Relaxed structures: Pnnm InS(101) on 6H SiC(0001)A

1 cell of InS(101) on 8 of SiC(0001)A, with [10-1] along [11-20]; the film is strained by +2.8% and −0.5% in the plane and −0.5% along its normal. The learned potential PET-MAD placed the film on the substrate, for up to three pairs of terminations. DFT then relaxed up to 6 Å on each side of the interface, with the rest of the substrate held and the rest of the film rigid, and the same atoms of each slab alone.

The interface (72 C, 32 In, 32 S and 72 Si atoms), relaxed in r2SCAN+rVV10:
208
Lattice="6.1485 0 0 0 10.6495 0 0 0 57.6" pbc="T T F"
Si 3.073 3.55 6.651
Si 6.147 8.874 6.651
C 1.63 2.719 7.572
C 4.513 2.717 7.57
C 3.071 5.217 7.567
C 1.438 8.042 7.57
C 4.704 8.043 7.572
C 6.145 10.542 7.567
C 3.07 0 7.708
C 6.144 5.325 7.708
Si 6.145 1.776 7.918
Si 3.071 7.101 7.918
Si 3.071 1.676 8.267
Si 1.448 4.488 8.267
Si 4.694 4.487 8.268
Si 6.146 7.001 8.267
Si 1.619 9.812 8.268
Si 4.522 9.813 8.267
C -0.001 1.775 9.972
C 3.074 7.099 9.972
C 3.073 1.785 10.146
C 1.544 4.433 10.144
C 4.599 4.431 10.145
C 6.147 7.11 10.146
C 1.525 9.756 10.145
C 4.619 9.757 10.144
Si 1.524 0.893 10.708
Si 4.623 0.894 10.709
Si 3.072 3.55 10.74
Si 6.147 3.536 10.708
Si 1.549 6.219 10.709
Si 4.599 6.218 10.708
Si 3.073 8.861 10.708
Si 6.146 8.874 10.74
C 1.537 0.887 12.604
C 4.611 0.887 12.604
C 0 3.55 12.604
C 3.074 3.55 12.604
C 1.537 6.212 12.604
C 4.611 6.212 12.604
C 0 8.875 12.604
C 3.074 8.875 12.604
Si 0 0 13.235
Si 3.074 0 13.235
Si 1.537 2.662 13.235
Si 4.611 2.662 13.235
Si 0 5.325 13.235
Si 3.074 5.325 13.235
Si 1.537 7.987 13.235
Si 4.611 7.987 13.235
C 0 0 15.126
C 3.074 0 15.126
C 1.537 2.662 15.126
C 4.611 2.662 15.126
C 0 5.325 15.126
C 3.074 5.325 15.126
C 1.537 7.987 15.126
C 4.611 7.987 15.126
Si 1.537 0.887 15.75
Si 4.611 0.887 15.75
Si 0 3.55 15.75
Si 3.074 3.55 15.75
Si 1.537 6.212 15.75
Si 4.611 6.212 15.75
Si 0 8.875 15.75
Si 3.074 8.875 15.75
C 1.537 0.887 17.636
C 4.611 0.887 17.636
C 0 3.55 17.636
C 3.074 3.55 17.636
C 1.537 6.212 17.636
C 4.611 6.212 17.636
C 0 8.875 17.636
C 3.074 8.875 17.636
Si 0 1.775 18.262
Si 3.074 1.775 18.262
Si 1.537 4.437 18.262
Si 4.611 4.437 18.262
Si 0 7.1 18.262
Si 3.074 7.1 18.262
Si 1.537 9.762 18.262
Si 4.611 9.762 18.262
C 0 1.775 20.147
C 3.074 1.775 20.147
C 1.537 4.437 20.147
C 4.611 4.437 20.147
C 0 7.1 20.147
C 3.074 7.1 20.147
C 1.537 9.762 20.147
C 4.611 9.762 20.147
Si 0 0 20.778
Si 3.074 0 20.778
Si 1.537 2.662 20.778
Si 4.611 2.662 20.778
Si 0 5.325 20.778
Si 3.074 5.325 20.778
Si 1.537 7.987 20.778
Si 4.611 7.987 20.778
C 0 0 22.669
C 3.074 0 22.669
C 1.537 2.662 22.669
C 4.611 2.662 22.669
C 0 5.325 22.669
C 3.074 5.325 22.669
C 1.537 7.987 22.669
C 4.611 7.987 22.669
Si 0.007 1.776 23.299
Si 3.071 1.778 23.297
Si 1.536 4.437 23.297
Si 4.61 4.433 23.303
Si 3.08 7.099 23.291
Si 6.146 7.102 23.291
Si 1.533 9.759 23.3
Si 4.61 9.764 23.291
C 0.024 1.774 25.188
C 3.07 1.779 25.168
C 1.532 4.448 25.186
C 4.604 4.419 25.197
C 3.097 7.097 25.176
C 6.145 7.104 25.159
C 1.521 9.747 25.196
C 4.6 9.777 25.175
Si 1.553 0.867 25.839
Si 4.624 0.913 25.798
Si 0.005 3.546 25.814
Si 3.051 3.551 25.841
Si 1.55 6.233 25.785
Si 4.629 6.19 25.82
Si 3.075 8.872 25.781
Si 6.11 8.876 25.822
C 4.575 0.979 27.625
C 1.495 6.309 27.625
C 1.66 0.875 27.713
C 0.017 3.549 27.732
C 3.019 3.467 27.722
C 4.726 6.2 27.686
C 6.059 8.799 27.72
C 3.074 8.871 27.687
Si 1.476 8.027 28.136
Si 3.174 0.016 28.247
Si 4.574 2.684 28.234
Si 0.08 5.35 28.237
Si 1.538 2.591 28.32
Si 4.579 7.905 28.26
In 6.133 0.031 28.788
In 3.051 5.342 28.772
S 3.93 10.432 30.348
S 0.838 5.432 30.378
S 4.108 7.235 30.408
S 1.359 2.191 30.452
In 3.979 2.32 30.765
In 1.511 8.125 30.814
In 1.288 4.694 32.855
In 4.424 7.663 32.974
S 1.038 10.401 33.101
S 4.146 1.981 33.235
S 3.839 5.22 33.217
S 0.817 7.203 33.206
In 0.537 2.121 33.537
In 3.486 10.22 33.553
In 4.073 4.885 35.773
In 0.998 7.66 35.773
S 0.664 1.994 36.101
S 3.737 10.548 36.105
S 0.453 5.226 36.179
S 3.525 7.317 36.182
In 3.193 2.336 36.507
In 0.115 10.207 36.515
In 0.612 4.885 38.724
In 3.686 7.66 38.723
S 3.352 1.994 39.052
S 3.141 5.226 39.129
S 0.064 7.317 39.133
S 0.276 10.548 39.056
In 5.88 2.336 39.458
In 2.802 10.207 39.465
In 3.299 4.885 41.675
In 0.225 7.66 41.674
S 6.039 1.994 42.002
S 2.963 10.548 42.006
S 5.828 5.226 42.08
S 2.751 7.317 42.084
In 2.419 2.336 42.408
In 5.489 10.207 42.416
In 5.987 4.885 44.625
In 2.912 7.66 44.625
S 2.578 1.994 44.953
S 2.367 5.226 45.031
S 5.438 7.317 45.034
S 5.651 10.548 44.957
In 5.106 2.336 45.359
In 2.028 10.207 45.367
In 2.527 4.955 47.606
In 5.604 7.596 47.604
S 5.293 1.954 47.922
S 5.057 5.185 47.928
S 1.984 7.365 47.927
S 2.22 10.597 47.925
In 1.688 2.409 48.31
In 4.762 10.138 48.317
In 5.453 5.08 50.524
In 2.385 7.466 50.526
In 4.583 2.415 50.674
In 1.507 10.127 50.671
S 2.044 1.933 50.82
S 5.115 10.611 50.826
S 1.743 5.162 50.939
S 4.818 7.381 50.96

The strained slab of Pnnm InS(101) alone (32 In and 32 S atoms), relaxed in r2SCAN+rVV10:
64
Lattice="6.1485 0 0 0 10.6495 0 0 0 34.56" pbc="T T F"
S 1.284 2.082 6.933
S 4.359 10.522 6.936
S 1.001 5.325 7.013
S 4.075 7.279 7.012
In 4.627 4.834 7.209
In 1.553 7.77 7.207
In 3.722 2.182 7.345
In 0.648 10.422 7.345
In 1.372 4.833 9.516
In 4.447 7.772 9.514
S 4.12 2.067 9.941
S 3.901 5.311 9.92
S 0.828 7.295 9.92
S 1.045 10.536 9.94
In 0.504 2.302 10.234
In 3.578 10.301 10.237
In 4.082 4.918 12.486
In 1.007 7.693 12.485
S 0.673 2.026 12.813
S 3.745 10.581 12.817
S 0.462 5.259 12.891
S 3.533 7.349 12.895
In 3.201 2.369 13.219
In 0.123 10.239 13.227
In 0.621 4.918 15.436
In 3.694 7.693 15.435
S 3.361 2.026 15.764
S 3.149 5.259 15.841
S 0.072 7.349 15.845
S 0.284 10.581 15.768
In 5.889 2.369 16.17
In 2.811 10.239 16.178
In 3.308 4.918 18.387
In 0.233 7.693 18.386
S 6.048 2.026 18.715
S 2.972 10.581 18.719
S 5.837 5.259 18.792
S 2.76 7.349 18.796
In 2.428 2.369 19.121
In 5.498 10.239 19.128
In 5.995 4.918 21.337
In 2.921 7.693 21.337
S 2.587 2.026 21.666
S 2.376 5.259 21.743
S 5.447 7.349 21.747
S 5.659 10.581 21.669
In 5.115 2.369 22.071
In 2.037 10.239 22.079
In 2.536 4.988 24.318
In 5.613 7.629 24.316
S 5.302 1.987 24.635
S 5.066 5.218 24.64
S 1.992 7.398 24.64
S 2.229 10.629 24.637
In 1.697 2.442 25.022
In 4.771 10.171 25.029
In 5.462 5.113 27.236
In 2.393 7.498 27.239
In 4.592 2.447 27.387
In 1.516 10.16 27.383
S 2.052 1.966 27.532
S 5.123 10.644 27.538
S 1.752 5.195 27.651
S 4.827 7.414 27.672

The interface (72 C, 32 In, 32 S and 72 Si atoms), relaxed in r2SCAN+rVV10:
208
Lattice="6.1485 0 0 0 10.6495 0 0 0 57.6" pbc="T T F"
Si 3.073 5.322 6.639
Si 6.148 10.647 6.639
C 6.147 1.665 7.561
C 1.631 4.492 7.564
C 4.514 4.489 7.563
C 3.072 6.99 7.561
C 1.44 9.814 7.563
C 4.705 9.816 7.564
C 3.07 1.772 7.701
C 6.145 7.097 7.701
Si 6.147 3.549 7.909
Si 3.073 8.873 7.909
Si 1.619 0.934 8.258
Si 4.524 0.938 8.257
Si 3.071 3.45 8.258
Si 1.449 6.262 8.257
Si 4.694 6.259 8.258
Si 6.146 8.775 8.258
C 0 3.549 9.963
C 3.074 8.874 9.963
C 1.526 0.88 10.135
C 4.622 0.88 10.135
C 3.074 3.559 10.137
C 1.548 6.205 10.135
C 4.601 6.205 10.135
C 0 8.884 10.137
Si 1.525 2.667 10.704
Si 4.624 2.668 10.704
Si 0 5.311 10.704
Si 3.074 5.323 10.738
Si 1.549 7.992 10.704
Si 4.599 7.992 10.704
Si 0 10.648 10.738
Si 3.074 10.635 10.704
C 0 0 12.606
C 3.074 0 12.606
C 1.537 2.662 12.606
C 4.611 2.662 12.606
C 0 5.325 12.606
C 3.074 5.325 12.606
C 1.537 7.987 12.606
C 4.611 7.987 12.606
Si 1.537 0.887 13.23
Si 4.611 0.887 13.23
Si 0 3.55 13.23
Si 3.074 3.55 13.23
Si 1.537 6.212 13.23
Si 4.611 6.212 13.23
Si 0 8.875 13.23
Si 3.074 8.875 13.23
C 1.537 0.887 15.116
C 4.611 0.887 15.116
C 0 3.55 15.116
C 3.074 3.55 15.116
C 1.537 6.212 15.116
C 4.611 6.212 15.116
C 0 8.875 15.116
C 3.074 8.875 15.116
Si 0 1.775 15.742
Si 3.074 1.775 15.742
Si 1.537 4.437 15.742
Si 4.611 4.437 15.742
Si 0 7.1 15.742
Si 3.074 7.1 15.742
Si 1.537 9.762 15.742
Si 4.611 9.762 15.742
C 0 1.775 17.627
C 3.074 1.775 17.627
C 1.537 4.437 17.627
C 4.611 4.437 17.627
C 0 7.1 17.627
C 3.074 7.1 17.627
C 1.537 9.762 17.627
C 4.611 9.762 17.627
Si 0 0 18.258
Si 3.074 0 18.258
Si 1.537 2.662 18.258
Si 4.611 2.662 18.258
Si 0 5.325 18.258
Si 3.074 5.325 18.258
Si 1.537 7.987 18.258
Si 4.611 7.987 18.258
C 0 0 20.149
C 3.074 0 20.149
C 1.537 2.662 20.149
C 4.611 2.662 20.149
C 0 5.325 20.149
C 3.074 5.325 20.149
C 1.537 7.987 20.149
C 4.611 7.987 20.149
Si 0 1.775 20.773
Si 3.074 1.775 20.773
Si 1.537 4.437 20.773
Si 4.611 4.437 20.773
Si 0 7.1 20.773
Si 3.074 7.1 20.773
Si 1.537 9.762 20.773
Si 4.611 9.762 20.773
C 0 1.775 22.659
C 3.074 1.775 22.659
C 1.537 4.437 22.659
C 4.611 4.437 22.659
C 0 7.1 22.659
C 3.074 7.1 22.659
C 1.537 9.762 22.659
C 4.611 9.762 22.659
Si 1.538 0.888 23.286
Si 4.614 0.887 23.29
Si 6.148 3.545 23.283
Si 3.071 3.557 23.288
Si 1.54 6.21 23.291
Si 4.612 6.212 23.285
Si 3.074 8.87 23.28
Si 6.146 8.881 23.286
C 1.553 0.888 25.169
C 4.614 0.887 25.176
C 6.141 3.53 25.159
C 3.064 3.572 25.174
C 1.541 6.209 25.184
C 4.626 6.212 25.174
C 3.071 8.857 25.161
C 6.143 8.897 25.18
Si 0.01 0.041 25.833
Si 1.537 2.663 25.786
Si 4.584 2.658 25.806
Si 0.014 5.296 25.804
Si 3.085 5.351 25.837
Si 1.518 7.98 25.799
Si 4.614 7.986 25.775
Si 3.09 10.63 25.802
C 4.547 2.754 27.649
C 6.111 5.223 27.644
C 3.042 10.56 27.64
C 0.108 0.044 27.745
C 1.535 2.664 27.69
C 4.619 7.99 27.711
C 1.492 8.08 27.657
C 3.19 5.349 27.755
Si 6.084 3.506 28.242
Si 3.071 3.608 28.231
Si 4.717 6.184 28.236
Si 3.022 8.859 28.215
Si 0.012 8.955 28.159
Si 1.644 0.873 28.271
In 4.587 0.936 28.807
In 1.524 6.233 28.765
S 2.378 0.822 30.387
S 5.886 3.039 30.366
S 5.621 6.291 30.391
S 2.898 8.25 30.371
In 2.297 3.331 30.744
In 5.479 8.899 30.774
In 5.682 5.706 32.935
In 2.529 8.715 32.948
S 5.35 0.778 33.121
S 2.343 3.039 33.248
S 2.035 6.261 33.228
S 5.08 8.184 33.275
In 1.647 0.637 33.529
In 4.875 3.138 33.554
In 2.277 5.924 35.787
In 5.351 8.698 35.787
S 1.94 0.938 36.119
S 5.017 3.032 36.115
S 4.806 6.265 36.193
S 1.728 8.355 36.196
In 4.467 0.596 36.529
In 1.396 3.375 36.521
In 4.964 5.924 38.738
In 1.889 8.698 38.737
S 4.628 0.938 39.07
S 1.556 3.032 39.066
S 1.344 6.265 39.143
S 4.416 8.355 39.147
In 1.006 0.596 39.479
In 4.084 3.375 39.472
In 1.503 5.924 41.689
In 4.577 8.698 41.688
S 1.167 0.938 42.02
S 4.243 3.032 42.017
S 4.032 6.265 42.094
S 0.954 8.355 42.098
In 3.693 0.596 42.43
In 0.623 3.375 42.422
In 4.19 5.924 44.639
In 1.116 8.698 44.639
S 3.854 0.938 44.971
S 0.782 3.032 44.967
S 0.571 6.265 45.045
S 3.642 8.355 45.048
In 0.232 0.596 45.381
In 3.31 3.375 45.373
In 0.731 5.994 47.62
In 3.808 8.635 47.618
S 0.424 0.986 47.939
S 3.497 2.993 47.936
S 3.26 6.224 47.941
S 0.187 8.403 47.941
In 2.965 0.528 48.331
In 6.04 3.448 48.324
In 3.657 6.119 50.538
In 0.588 8.504 50.54
In 5.859 0.516 50.685
In 2.787 3.453 50.688
S 3.318 1.001 50.84
S 0.247 2.972 50.834
S 6.096 6.201 50.953
S 3.022 8.42 50.974

The interface (72 C, 32 In, 32 S and 72 Si atoms), relaxed in r2SCAN+rVV10:
208
Lattice="6.1485 0 0 0 10.6495 0 0 0 57.6" pbc="T T F"
Si 1.537 4.437 6.651
Si 4.611 9.761 6.651
C 4.613 0.781 7.575
C 0.095 3.606 7.578
C 2.977 3.601 7.573
C 1.539 6.106 7.575
C 3.169 8.931 7.578
C 6.051 8.926 7.573
C 1.538 0.886 7.7
C 4.612 6.211 7.7
Si 4.611 2.664 7.926
Si 1.537 7.988 7.926
Si 0.088 0.048 8.269
Si 2.987 0.052 8.27
Si 1.537 2.557 8.272
Si 3.163 5.373 8.269
Si 6.061 5.377 8.27
Si 4.611 7.882 8.272
C 4.617 2.662 9.977
C 1.542 7.987 9.977
C 3.083 -0.001 10.147
C 0.009 5.324 10.147
C 3.073 5.32 10.149
C 6.148 10.645 10.149
C 1.539 2.667 10.152
C 4.613 7.992 10.152
Si 1.541 0.885 10.734
Si 4.615 0.898 10.704
Si 3.088 3.541 10.705
Si 6.14 3.546 10.703
Si 1.541 6.223 10.704
Si 4.615 6.21 10.734
Si 0.014 8.866 10.705
Si 3.066 8.871 10.703
C 1.537 0.887 12.603
C 4.611 0.887 12.603
C 0 3.55 12.603
C 3.074 3.55 12.603
C 1.537 6.212 12.603
C 4.611 6.212 12.603
C 0 8.875 12.603
C 3.074 8.875 12.603
Si 0 1.775 13.229
Si 3.074 1.775 13.229
Si 1.537 4.437 13.229
Si 4.611 4.437 13.229
Si 0 7.1 13.229
Si 3.074 7.1 13.229
Si 1.537 9.762 13.229
Si 4.611 9.762 13.229
C 0 1.775 15.114
C 3.074 1.775 15.114
C 1.537 4.437 15.114
C 4.611 4.437 15.114
C 0 7.1 15.114
C 3.074 7.1 15.114
C 1.537 9.762 15.114
C 4.611 9.762 15.114
Si 0 0 15.745
Si 3.074 0 15.745
Si 1.537 2.662 15.745
Si 4.611 2.662 15.745
Si 0 5.325 15.745
Si 3.074 5.325 15.745
Si 1.537 7.987 15.745
Si 4.611 7.987 15.745
C 0 0 17.636
C 3.074 0 17.636
C 1.537 2.662 17.636
C 4.611 2.662 17.636
C 0 5.325 17.636
C 3.074 5.325 17.636
C 1.537 7.987 17.636
C 4.611 7.987 17.636
Si 0 1.775 18.26
Si 3.074 1.775 18.26
Si 1.537 4.437 18.26
Si 4.611 4.437 18.26
Si 0 7.1 18.26
Si 3.074 7.1 18.26
Si 1.537 9.762 18.26
Si 4.611 9.762 18.26
C 0 1.775 20.146
C 3.074 1.775 20.146
C 1.537 4.437 20.146
C 4.611 4.437 20.146
C 0 7.1 20.146
C 3.074 7.1 20.146
C 1.537 9.762 20.146
C 4.611 9.762 20.146
Si 1.537 0.887 20.772
Si 4.611 0.887 20.772
Si 0 3.55 20.772
Si 3.074 3.55 20.772
Si 1.537 6.212 20.772
Si 4.611 6.212 20.772
Si 0 8.875 20.772
Si 3.074 8.875 20.772
C 1.537 0.887 22.657
C 4.611 0.887 22.657
C 0 3.55 22.657
C 3.074 3.55 22.657
C 1.537 6.212 22.657
C 4.611 6.212 22.657
C 0 8.875 22.657
C 3.074 8.875 22.657
Si 3.074 0 23.291
Si 6.146 0.004 23.297
Si 1.544 2.662 23.293
Si 4.608 2.66 23.292
Si 0 5.322 23.285
Si 3.069 5.326 23.294
Si 1.535 7.985 23.285
Si 4.618 7.989 23.285
C 6.141 0.019 25.197
C 1.562 2.664 25.188
C 4.607 2.658 25.168
C 3.057 5.341 25.196
C 6.137 5.309 25.175
C 1.534 7.983 25.159
C 4.635 7.99 25.176
C 3.068 10.638 25.186
Si 1.542 0.892 25.81
Si 4.587 0.886 25.839
Si 0.012 3.525 25.796
Si 3.091 3.571 25.836
Si 1.497 6.211 25.821
Si 4.612 6.215 25.778
Si 0.018 8.897 25.817
Si 3.087 8.854 25.783
C 6.112 3.459 27.623
C 3.03 8.779 27.623
C 1.552 0.889 27.729
C 4.555 0.971 27.72
C 3.197 3.562 27.71
C 4.609 6.217 27.685
C 1.446 6.288 27.718
C 0.114 8.887 27.683
Si 3.013 7.061 28.134
Si 6.11 1.754 28.233
Si 4.71 4.423 28.245
Si 1.616 9.738 28.235
Si 3.073 1.847 28.317
Si 6.113 7.183 28.258
In 1.521 4.406 28.787
In 4.588 9.745 28.77
S 5.465 4.659 30.347
S 2.892 2.249 30.449
S 5.642 7.855 30.405
S 2.371 9.661 30.377
In 5.512 2.122 30.762
In 3.039 6.977 30.811
In 2.814 10.4 32.852
In 5.949 7.43 32.973
S 2.561 4.69 33.1
S 5.671 2.46 33.233
S 2.343 7.891 33.205
S 5.364 9.873 33.214
In 2.061 2.321 33.539
In 5.01 4.871 33.546
In 2.524 7.436 35.771
In 5.598 10.21 35.77
S 2.188 2.449 36.103
S 5.264 4.544 36.099
S 5.053 7.777 36.176
S 1.976 9.867 36.18
In 4.715 2.107 36.513
In 1.644 4.887 36.505
In 5.212 7.436 38.722
In 2.137 10.21 38.721
S 1.803 4.544 39.05
S 4.876 2.449 39.053
S 1.592 7.777 39.127
S 4.663 9.867 39.131
In 1.254 2.107 39.463
In 4.332 4.887 39.455
In 1.751 7.436 41.672
In 4.825 10.21 41.672
S 1.415 2.449 42.004
S 4.491 4.544 42
S 4.28 7.777 42.078
S 1.202 9.867 42.081
In 3.941 2.107 42.414
In 0.871 4.887 42.406
In 4.438 7.436 44.623
In 1.363 10.21 44.622
S 4.102 2.449 44.955
S 1.03 4.544 44.951
S 0.819 7.777 45.028
S 3.89 9.867 45.032
In 0.48 2.107 45.364
In 3.558 4.887 45.357
In 0.978 7.506 47.604
In 4.056 10.147 47.602
S 0.672 2.497 47.923
S 3.745 4.504 47.92
S 3.508 7.736 47.925
S 0.435 9.915 47.925
In 3.213 2.039 48.315
In 0.139 4.96 48.308
In 3.904 7.63 50.522
In 0.836 10.016 50.524
In 6.107 2.028 50.669
In 3.035 4.965 50.672
S 3.566 2.512 50.823
S 0.495 4.483 50.818
S 0.195 7.712 50.937
S 3.27 9.932 50.958
